Relaxed crystal structures

DyMn2O6 (P-31m), relaxed in r2SCAN:
{"group": "P-31m", "cell": {"a": 4.883, "c": 4.857}, "sites": [["Dy", "1a", 0, 0, 0], ["Mn", "2d", "1/3", "2/3", 0.5], ["O", "6k", 0.3686, 0, 0.2866]]}

PmMn2O6 (P-31m), relaxed in r2SCAN:
{"group": "P-31m", "cell": {"a": 4.907, "c": 5.041}, "sites": [["Pm", "1a", 0, 0, 0], ["Mn", "2d", "1/3", "2/3", 0.5], ["O", "6k", 0.3764, 0, 0.2926]]}

Mn2TiO6 (P-31m), relaxed in r2SCAN:
{"group": "P-31m", "cell": {"a": 4.762, "c": 4.327}, "sites": [["Mn", "2c", "1/3", "2/3", 0], ["Ti", "1b", 0, 0, 0.5], ["O", "6k", 0.3401, 0, 0.2387]]}
